Relaxed structures from a DFT study of amorphous OsAl; melt-quenched

They can include metastable forms, forms that only their symmetry keeps from distorting, and reference structures, such as a clean host or a free molecule. Many lattices were held, and may come from another functional. Learned potentials proposed many of the starting structures, and made any amorphous part.

A cell of the glass (70 Al and 70 Os atoms), relaxed in PBEsol with its volume free:
140
Lattice="12.7239 0 0 0 12.7239 0 0 0 12.7239" pbc="T T T"
Os 5.965 12.643 0.025
Al 5.044 10.031 0.332
Al 3.867 1.488 0.376
Os 11.737 2.559 0.528
Os 12.458 9.829 0.528
Al 2.3 9.228 0.587
Os 1.126 0.851 0.703
Os 7.881 4.035 0.657
Al 10.114 5.122 0.669
Os 3.256 11.806 0.66
Os 5.254 5.457 0.848
Al 11.545 12.519 0.905
Al 12.654 4.935 0.958
Os 9.462 1.941 1.093
Os 4.25 7.763 1.122
Os 0.471 7.446 1.243
Os 8.656 12.217 1.186
Al 7.482 6.697 1.273
Os 2.688 5.598 1.527
Os 8.371 9.377 1.523
Al 6.466 1.898 1.63
Al 10.59 8.29 1.579
Os 4.113 3.368 1.92
Os 1.204 3.2 2.135
Al 6.479 11.211 2.07
Os 1.044 11.268 2.08
Os 10.646 10.73 2.415
Os 3.679 10.158 2.611
Os 4.78 0.257 2.654
Os 11.21 6.226 2.687
Os 6.084 8.835 2.714
Al 11.091 3.429 2.845
Al 6.418 4.239 2.811
Al 2.418 1.225 2.855
Os 12.422 0.971 2.993
Os 2.397 7.94 2.996
Al 8.993 5.162 3.052
Al 9.902 0.334 3.246
Os 12.633 8.955 3.213
Os 8.423 2.732 3.252
Al 4.944 6.589 3.341
Al 0.804 5.742 3.372
Al 7.113 0.395 3.647
Os 8.277 7.504 3.583
Os 8.339 10.727 3.768
Al 2.778 4.25 3.94
Al 4.672 2.269 4.172
Al 10.299 8.785 4.268
Al 3.19 12.058 4.334
Os 5.46 10.764 4.448
Al 12.309 11.377 4.363
Al 0.447 2.875 4.578
Os 1.756 10.08 4.653
Os 5.128 4.62 4.869
Al 4.005 8.82 4.982
Al 11.297 5.552 5.071
Al 11.238 1.299 5.224
Al 7.352 5.721 5.161
Os 3.081 6.532 5.184
Al 6.953 8.828 5.225
Os 1.097 0.525 5.342
Al 9.424 3.391 5.429
Al 0.684 7.642 5.373
Os 8.694 0.709 5.471
Al 6.829 2.75 5.534
Os 5.508 0.481 5.708
Al 9.872 11.097 5.765
Os 0.953 4.928 5.855
Al 7.283 11.463 5.987
Os 11.884 9.515 6.129
Os 3.303 0.737 6.498
Al 3.911 10.951 6.562
Al 3.445 4.338 6.685
Os 11.505 3.364 6.753
Os 9.444 5.62 6.811
Al 5.02 6.801 6.835
Os 1.598 2.603 6.98
Al 0.974 11.215 6.993
Os 2.368 8.988 7.095
Os 7.561 7.271 7.152
Al 9.979 8.185 7.347
Al 9.934 1.21 7.46
Os 6.155 4.464 7.496
Al 1.91 6.511 7.5
Os 11.892 6.555 7.468
Al 12.558 0.941 7.672
Os 7.17 1.534 7.716
Al 7.507 9.63 7.791
Al 4.815 2.26 7.856
Os 8.984 3.53 8.054
Al 10.88 10.629 8.132
Os 8.48 11.893 8.142
Al 5.742 12.11 8.266
Al 0.331 4.483 8.366
Al 0.05 8.768 8.443
Al 4.419 9.224 8.61
Al 3.114 0.394 8.865
Al 4.442 5.16 9.126
Al 7.812 5.499 9.069
Os 11.211 2.7 9.302
Os 1.231 2.426 9.387
Al 10.48 5.396 9.38
Os 5.793 7.196 9.411
Os 2.006 10.086 9.396
Os 0.85 12.198 9.524
Os 10.944 12.72 9.496
Al 6.603 3.139 9.729
Al 2.596 7.471 9.656
Al 8.213 7.94 9.675
Os 8.827 1.565 9.754
Os 0.087 6.504 9.847
Os 6.451 9.836 9.971
Os 2.195 4.926 10.079
Os 10.741 8.372 10.059
Al 9.138 10.43 10.126
Os 5.194 1.048 10.22
Al 7.212 12.329 10.387
Al 3.65 2.952 10.516
Al 11.894 10.564 10.645
Al 4.214 11.522 10.931
Os 12.277 4.182 11.081
Os 2.337 0.852 11.213
Al 12.464 1.301 11.195
Os 0.809 8.601 11.219
Os 3.821 8.92 11.186
Os 8.943 5.997 11.279
Al 9.67 3.469 11.36
Al 6.58 5.41 11.441
Al 4.199 6.393 11.484
Al 9.794 0.214 11.705
Os 7.66 1.751 11.917
Al 1.382 11.261 11.867
Os 6.479 8.105 12.049
Al 1.625 6.277 12.053
Os 11.576 6.781 12.111
Al 9.179 8.258 12.109
Os 5.564 3.151 12.227
Os 7.379 10.598 12.209
Al 1.735 3.337 12.301
Os 10.112 10.565 12.501

A cell of the glass (70 Al and 70 Os atoms), relaxed in PBEsol with its volume free:
140
Lattice="12.6792 0 0 0 12.6792 0 0 0 12.6792" pbc="T T T"
Os 5.589 3.291 0.103
Al 9.899 7.571 0.128
Os 11.889 9.143 0.085
Os 2.847 3.268 0.15
Os 1.794 8.039 0.215
Al 4.424 7.479 0.268
Al 5.455 11.64 0.31
Os 6.367 5.93 0.544
Al 7.142 1.376 0.658
Al 10.375 2.954 0.666
Os 9.215 5.285 1.129
Os 4.379 1.187 1.243
Os 1.789 5.756 1.165
Os 9.108 9.78 1.261
Al 4.219 5.075 1.421
Os 9.924 0.241 1.679
Al 12.628 12.311 1.74
Os 1.512 1.715 1.81
Os 11.583 5.067 1.771
Os 4.008 9.421 1.853
Os 1.07 9.86 1.857
Os 2.473 11.96 1.937
Al 7.091 3.982 2.034
Os 8.096 7.462 2.042
Al 12.288 7.527 1.999
Al 6.668 9.688 2.079
Os 7.226 12.132 2.184
Os 11.336 10.244 2.507
Os 11.737 2.123 2.638
Al 5.561 7.25 2.588
Al 3.477 2.99 2.704
Al 1.071 3.991 2.773
Al 2.506 7.655 2.825
Al 4.831 11.798 2.962
Al 9.59 3.585 3.129
Al 5.843 1.591 3.333
Al 9.137 11.042 3.522
Al 8.452 0.99 3.74
Os 9.792 8.589 3.739
Os 3.168 5.285 3.752
Al 11.149 12.663 3.942
Os 3.197 0.818 4.026
Al 8.123 5.736 3.953
Al 2.8 10.369 4.005
Os 0.631 6.318 4.071
Al 10.805 6.337 4.069
Al 0.204 8.856 4.134
Os 5.135 9.402 4.089
Al 5.522 4.765 4.196
Os 0.674 11.486 4.158
Os 11.818 3.956 4.399
Al 0.774 1.578 4.473
Os 7.44 3.254 4.461
Al 7.245 8.078 4.555
Os 6.994 11.444 4.723
Os 4.621 7.088 4.976
Al 3.883 2.946 5.231
Al 10.365 1.924 5.348
Al 11.242 10.484 5.425
Al 1.623 4.331 5.57
Os 4.688 11.545 5.607
Os 8.712 9.614 5.844
Al 6.787 1.028 5.909
Al 9.557 4.427 5.932
Os 9.335 12.28 5.871
Os 9.257 6.922 6.086
Al 2.127 7.039 6.05
Al 2.153 12.379 6.051
Os 6.641 5.936 6.167
Os 11.682 8.036 6.18
Os 3.642 9.277 6.209
Os 12.381 0.307 6.447
Al 12.241 5.636 6.444
Al 1.159 10.02 6.376
Os 3.883 5.069 6.604
Os 2.025 2.115 6.715
Os 12.2 3.025 6.655
Al 6.27 9.729 6.691
Al 6.339 3.588 6.807
Al 4.236 0.918 7.03
Os 8.623 2.421 7.083
Os 4.983 7.477 7.552
Os 7.554 7.789 7.747
Al 10.736 11.356 7.933
Al 10.606 1.291 8.034
Os 3.238 11.278 8.023
Al 8.123 0.241 8.067
Al 9.981 8.875 8.136
Os 8.296 5.103 8.172
Os 1.36 4.235 8.308
Al 10.479 6.334 8.301
Os 2.373 8.492 8.284
Os 12.448 9.35 8.317
Al 5.784 11.88 8.302
Os 6.142 1.74 8.464
Os 10.777 3.862 8.549
Os 0.448 6.765 8.531
Os 8.099 10.507 8.503
Al 3.897 3.253 8.565
Os 5.664 5.174 8.746
Al 0.726 11.738 8.667
Al 3.08 6.036 8.811
Os 0.262 1.72 8.855
Al 4.634 9.515 9.034
Al 2.622 0.885 9.124
Al 8.658 2.684 9.601
Os 8.491 7.447 9.954
Al 5.882 7.463 10.007
Os 12.164 5.031 10.198
Al 9.324 11.929 10.193
Os 2.174 10.213 10.283
Os 11.657 0.152 10.353
Al 6.078 3.286 10.351
Os 11.013 7.617 10.379
Al 11.511 10.229 10.376
Al 4.171 11.907 10.445
Al 1.847 3.053 10.495
Al 0.679 8.267 10.614
Os 6.762 10.697 10.608
Al 6.688 0.637 10.703
Al 3.168 7.843 10.681
Al 11.299 2.683 10.751
Os 7.282 5.487 10.921
Os 4.163 1.705 11.015
Al 9.813 5.358 11.083
Os 1.881 5.627 11.133
Al 4.413 5.072 11.226
Os 9.209 9.595 11.26
Os 4.87 9.516 11.549
Os 9.329 1.302 11.749
Os 0.546 11.483 11.832
Al 8.106 3.512 12.243
Al 2.257 0.651 12.281
Al 12.329 6.418 12.336
Al 7.157 8.279 12.27
Os 8.102 11.736 12.429
Os 12.103 1.238 12.648
Os 0.274 3.775 12.612
Al 2.824 10.543 12.63
Al 10.717 11.471 12.575

A cell of the glass (70 Al and 70 Os atoms), relaxed in PBEsol with its volume free:
140
Lattice="12.6692 0 0 0 12.6692 0 0 0 12.6692" pbc="T T T"
Os 9.585 6.146 0.031
Os 4.2 5.648 0.149
Os 12.227 4.736 0.338
Os 3.541 12.568 0.363
Al 11.907 7.314 0.469
Os 1.681 6.416 0.729
Al 12.116 10.194 0.734
Os 9.729 8.678 0.803
Al 6.221 12.282 0.918
Os 4.586 10.326 0.99
Al 3.422 8.169 1.055
Al 7.16 9.327 1.228
Al 8.954 11.406 1.155
Al 5.918 6.947 1.383
Al 10.108 3.939 1.52
Os 10.035 1.205 1.582
Al 7.213 1.99 1.564
Os 2.288 3.999 1.628
Os 1.92 10.78 1.62
Os 4.64 1.826 1.72
Al 7.644 4.842 1.692
Os 12.622 12.624 1.691
Al 12.474 2.651 1.774
Al 2.162 1.157 2.194
Al 4.775 4.345 2.258
Al 1.105 8.307 2.292
Os 8.211 7.234 2.443
Os 10.635 6.182 2.554
Os 3.661 6.465 2.806
Al 0.447 5.421 2.858
Al 10.787 8.622 2.993
Os 6.283 10.878 3.017
Os 3.806 11.666 3.119
Al 4.543 8.961 3.158
Al 10.559 12.018 3.303
Os 8.122 0.121 3.426
Os 8.883 10.126 3.434
Os 12.432 10.351 3.395
Al 8.834 2.607 3.479
Al 5.682 0.699 3.715
Os 6.436 3.28 3.764
Os 11.174 3.533 3.834
Os 12.39 1.169 3.922
Os 3.618 2.519 3.924
Os 6.149 5.998 3.911
Os 1.317 3.141 3.95
Os 8.691 5.061 3.98
Os 2.335 9.454 4.126
Al 1.546 11.889 4.131
Al 6.88 8.664 4.155
Os 12.531 7.532 4.332
Al 2.158 6.886 4.75
Os 9.188 7.548 4.824
Al 4.051 4.852 4.945
Os 10.175 1.247 5.136
Al 10.942 5.732 5.131
Os 4.506 7.637 5.292
Os 3.667 0.263 5.389
Al 7.448 1.442 5.53
Os 0.539 4.86 5.514
Al 4.265 10.394 5.516
Al 6.807 11.301 5.456
Os 10.747 9.45 5.599
Al 11.915 11.829 5.719
Al 0.589 9.445 5.796
Os 9.264 11.623 5.772
Os 1.162 0.822 6.005
Al 9.358 3.482 6.013
Al 6.789 4.538 6.048
Os 5.013 2.325 6.051
Al 12.068 2.706 6.198
Os 6.881 7.18 6.204
Al 2.515 3.038 6.445
Al 8.351 9.275 6.529
Os 8.989 5.901 6.828
Al 0.506 7.092 6.839
Al 2.149 11.311 6.933
Os 2.824 5.824 6.965
Os 2.847 8.821 7.149
Os 5.872 9.47 7.223
Os 5.843 0.158 7.294
Al 8.866 0.984 7.625
Os 11.158 5.089 7.642
Os 11.226 0.498 7.741
Al 10.365 7.917 7.748
Os 7.046 2.625 7.773
Al 4.65 4.179 7.848
Al 4.866 7.09 7.891
Al 10.42 10.686 7.87
Os 3.207 0.85 7.954
Al 7.731 11.248 7.983
Al 0.907 4.646 8.087
Os 12.546 9.322 8.192
Al 0.887 0.324 8.627
Al 11.259 2.823 8.622
Al 4.445 11.213 8.647
Al 8.936 4.146 8.652
Os 6.764 5.338 8.691
Al 7.871 7.453 8.656
Os 12.156 6.793 9.15
Al 1.742 7.981 9.211
Al 4.986 1.767 9.329
Al 2.984 5.565 9.447
Os 1.916 10.644 9.38
Al 2.421 2.743 9.476
Os 8.841 9.504 9.539
Os 4.063 8.855 9.639
Al 7.113 0.396 9.706
Al 6.412 9.535 9.842
Os 12.008 11.184 9.913
Os 9.583 12.171 9.908
Os 9.335 2.103 9.957
Al 7.015 3.154 10.248
Os 0.142 3.764 10.313
Os 11.905 1.083 10.355
Os 4.587 4.017 10.404
Al 3.058 0.059 10.469
Al 5.462 6.486 10.529
Al 10.732 5.082 10.717
Al 10.514 7.856 10.74
Al 7.975 5.409 10.988
Al 0.639 6.237 11.147
Os 0.242 9.086 11.116
Os 5.009 11.177 11.251
Al 3.048 7.342 11.387
Os 7.6 11.193 11.548
Al 7.926 8.078 11.648
Os 10.156 10.275 11.635
Os 2.172 4.275 11.716
Os 6.004 1.298 11.786
Al 2.696 10.009 11.774
Os 0.993 11.876 11.825
Al 10.873 2.64 12.044
Os 5.423 8.526 12.013
Al 8.606 0.79 12.069
Al 1.013 1.839 12.102
Al 3.683 2.372 12.165
Os 8.352 3.304 12.426
Os 11.158 12.468 12.352
Al 5.904 3.796 12.587
